Relaxed point defects in SrGa2As2 (P2/m)

Each is one defect in a periodic cell, named by the atoms that it adds and removes. Nearby atoms may have rearranged, and its site needn't be the most stable one. Unless it was free, the lattice is the bulk crystal's, which may come from another functional.

One interstitial H atom (As24Ga24HSr12, charge +1), loosely relaxed in r2SCAN:
61
Lattice="9.6204 0 0.0087 0 12.1694 0 -1.2891 0 12.4929" pbc="T T T"
Sr 9.584 12.134 0.049
Sr 9.586 4.089 0.052
As 2.307 6.089 0.29
As 2.306 10.136 0.289
As 2.262 2.026 0.362
Ga 3.755 0.003 0.652
Ga 3.754 4.07 0.653
Ga 3.77 8.123 0.67
Ga 7.506 2.012 2.214
Ga 7.497 6.07 2.208
Ga 7.496 10.119 2.209
As 8.796 4.052 3.047
As 8.802 8.104 3.02
As 8.795 12.159 3.047
As 3.991 0.004 3.153
As 3.99 4.048 3.154
As 3.995 8.11 3.17
Sr 1.57 6.089 3.445
Sr 1.57 10.132 3.443
Sr 1.547 2.028 3.492
Ga 5.46 2.038 3.483
Ga 5.461 6.093 3.487
Ga 5.46 10.149 3.487
Ga 8.025 8.115 5.437
Ga 8.005 0.007 5.456
Ga 8.006 4.056 5.457
As 6.508 2.023 5.811
As 6.528 6.084 5.807
As 6.529 10.13 5.806
Sr 4.187 4.089 6.207
Sr 4.171 8.114 6.241
Sr 4.188 12.136 6.203
As 1.794 2.033 6.725
As 1.809 6.09 6.674
As 1.806 10.146 6.672
Ga 0.307 4.071 7.029
Ga 0.305 8.108 7.023
Ga 0.305 12.149 7.029
Ga 3.122 2.017 8.786
Sr 6.763 2.028 9.021
Ga 2.866 6.09 8.974
Sr 6.774 6.098 9.031
Ga 2.863 10.12 8.972
Sr 6.779 10.126 9.026
As 4.372 4.088 9.314
As 4.337 8.116 9.324
As 4.377 12.134 9.31
As -0.451 4.074 9.463
As -0.452 8.112 9.458
As -0.457 12.158 9.465
H 2.103 2.015 10.046
Ga 0.862 6.113 10.306
Ga 0.858 10.13 10.304
Ga 0.523 2.037 10.428
Ga 4.544 0.006 11.837
Ga 4.545 4.03 11.842
Ga 4.535 8.101 11.835
As 6.02 2.028 12.201
As 5.99 6.082 12.201
As 5.987 10.142 12.202
Sr 8.312 8.113 12.493

One interstitial H atom (As24Ga24HSr12, charge -1), loosely relaxed in r2SCAN:
61
Lattice="9.6204 0 0.0087 0 12.1694 0 -1.2891 0 12.4929" pbc="T T T"
Sr 0.002 0.014 0.049
Sr 0 8.1 0.043
As 2.303 2.039 0.32
As 2.302 6.075 0.325
As 2.305 10.141 0.319
Ga 3.79 4.068 0.619
Ga 3.761 0.02 0.685
Ga 3.761 8.113 0.698
Ga 7.477 1.996 2.197
Ga 7.477 6.099 2.188
Ga 7.507 10.129 2.269
As 8.71 4.057 2.954
As 8.812 0.005 3.075
As 4.077 4.055 3.088
As 8.815 8.106 3.072
As 3.97 8.114 3.205
As 3.968 12.164 3.192
Ga 5.463 2.013 3.495
Ga 5.465 6.115 3.491
Sr 1.568 10.145 3.487
Ga 5.449 10.15 3.535
Sr 1.551 2.142 3.557
Sr 1.538 5.975 3.563
H 1.5 4.057 4.964
Ga 7.998 4.064 5.394
Ga 8.008 0.019 5.489
Ga 8.011 8.105 5.49
As 6.499 2.046 5.821
As 6.498 6.064 5.816
As 6.526 10.137 5.857
Sr 4.003 4.059 6.166
Sr 4.18 8.135 6.276
Sr 4.182 12.147 6.269
Ga 0.523 4.058 6.629
As 1.783 10.149 6.71
As 1.844 1.913 6.774
As 1.844 6.21 6.778
Ga 0.281 8.136 7.097
Ga 0.281 12.144 7.093
Sr 6.765 2.051 9.043
Sr 6.77 6.069 9.036
Ga 2.851 10.136 9.017
Ga 2.85 2 9.069
Ga 2.852 6.099 9.071
Sr 6.741 10.144 9.1
As 4.328 4.061 9.28
As -0.495 4.059 9.423
As 4.328 8.128 9.364
As 4.331 12.165 9.358
As -0.502 -0.001 9.51
As -0.496 8.124 9.514
Ga 0.779 2.077 10.305
Ga 0.781 6.057 10.309
Ga 0.815 10.158 10.319
Ga 4.556 4.047 11.783
Ga 4.543 8.122 11.864
Ga 4.547 12.147 11.858
As 6.002 2.013 12.202
As 5.999 6.104 12.196
As 6.019 10.144 12.261
Sr 8.318 4.059 12.477

One interstitial H atom (As48Ga48HSr24, atomic moments summing to 0.6 μB), relaxed in r2SCAN:
121
Lattice="-8.3312 0 -12.5016 9.6204 -12.1694 0.0087 -9.6204 -12.1694 -0.0087" pbc="T T T"
As -6.005 -18.263 -12.219
As -15.631 -14.189 -12.225
As -6.009 -14.203 -12.219
As -15.625 -10.131 -12.227
As -6.011 -10.144 -12.214
As -6.013 -6.08 -12.215
Ga -14.153 -8.113 -11.893
Ga -14.182 -16.226 -11.848
Ga -4.56 -16.233 -11.837
Ga -14.179 -12.163 -11.847
Ga -4.561 -12.169 -11.839
Ga -4.564 -8.112 -11.843
Ga -10.49 -18.247 -10.356
Ga -10.437 -14.203 -10.294
Ga -0.817 -14.187 -10.285
Ga -10.429 -10.147 -10.309
Ga -0.87 -10.144 -10.346
Ga -10.43 -6.075 -10.308
As -9.248 -20.283 -9.592
As -9.157 -16.25 -9.489
As -9.137 -12.178 -9.468
As 0.462 -12.145 -9.476
As -9.146 -8.113 -9.477
As -9.139 -4.048 -9.47
As -4.253 -20.28 -9.413
As -13.939 -12.151 -9.355
As -4.321 -16.241 -9.345
As -4.339 -12.187 -9.337
As -4.321 -8.11 -9.347
As -4.338 -4.036 -9.336
Sr -6.76 -14.237 -9.051
Sr -6.754 -10.143 -9.064
Sr -6.754 -6.08 -9.063
Sr -6.76 -1.988 -9.051
Sr -6.776 -22.217 -8.989
Sr -6.778 -18.345 -8.989
Ga -2.839 -18.253 -9.013
Ga -12.479 -14.186 -9.011
Ga -2.86 -14.212 -9.003
Ga -2.872 -10.16 -9.011
Ga -12.459 -10.141 -9.022
Ga -2.87 -6.067 -9.01
H -6.892 -20.284 -7.64
Ga -9.918 -16.229 -7.058
Ga -9.936 -8.113 -7.056
Ga -0.339 -8.113 -7.137
Ga -0.322 -16.236 -7.036
Ga -9.94 -12.16 -7.043
Ga -0.304 -12.165 -7.047
As -1.821 -18.268 -6.69
As -11.417 -14.208 -6.693
As -1.799 -14.187 -6.684
As -11.441 -10.126 -6.7
As -1.8 -10.135 -6.698
As -1.797 -6.088 -6.698
Sr -4.28 -20.282 -6.324
Sr -4.142 -16.205 -6.265
Sr -13.762 -12.188 -6.275
Sr -4.164 -12.163 -6.258
Sr -4.163 -8.111 -6.271
Sr -4.165 -4.062 -6.258
Ga 1.88 -8.112 -6.079
As -6.471 -18.13 -5.775
As -6.537 -14.178 -5.828
As 3.082 -14.215 -5.819
As 3.147 -10.265 -5.767
As -6.526 -10.136 -5.833
As -6.528 -6.088 -5.833
Ga 1.593 -16.237 -5.468
Ga -8.027 -12.155 -5.474
Ga -8.025 -8.112 -5.483
Ga -8.035 -16.196 -5.449
Ga 1.581 -12.197 -5.44
Sr -1.601 -22.307 -3.477
Sr -1.601 -18.259 -3.477
Ga -5.5 -18.235 -3.47
Ga -5.484 -14.181 -3.516
Ga 4.136 -14.212 -3.508
Ga 4.119 -10.159 -3.463
Ga -5.482 -10.135 -3.515
Sr -1.538 -10.115 -3.463
Ga -5.482 -6.089 -3.515
Sr -1.54 -6.112 -3.461
Sr -1.586 -14.198 -3.445
Sr -1.586 -2.03 -3.444
As -4.033 -20.284 -3.204
As -4.026 -16.214 -3.169
As -4.01 -12.16 -3.175
As 5.593 -12.184 -3.161
As -4.004 -8.114 -3.201
As -4.011 -4.068 -3.174
As 0.808 -20.282 -3.048
As 0.809 -16.234 -3.037
As -8.812 -12.16 -3.043
As 0.808 -12.181 -3.017
As 0.767 -8.112 -3.047
As 0.807 -4.044 -3.019
Ga 2.105 -18.26 -2.208
Ga -7.514 -14.192 -2.214
Ga 2.105 -14.206 -2.206
Ga -7.515 -10.138 -2.216
Ga 2.055 -10.089 -2.218
Ga 2.055 -6.14 -2.219
Ga -3.787 -16.209 -0.683
Ga 5.839 -16.225 -0.664
Ga -3.781 -12.168 -0.674
Ga 5.834 -12.183 -0.675
Ga -3.759 -8.112 -0.709
Ga 5.821 -8.112 -0.703
As -2.349 -18.244 -0.332
As -2.326 -14.197 -0.284
As 7.295 -14.198 -0.275
As 7.271 -10.152 -0.323
As -2.326 -10.149 -0.297
As -2.327 -6.077 -0.296
Sr -0.002 -24.325 0
Sr -0.016 -20.282 -0.024
Sr -0.001 -16.238 -0.001
Sr 0 -12.172 0.001
Sr 0.002 -8.113 -0.021
Sr 0.001 -4.053 0
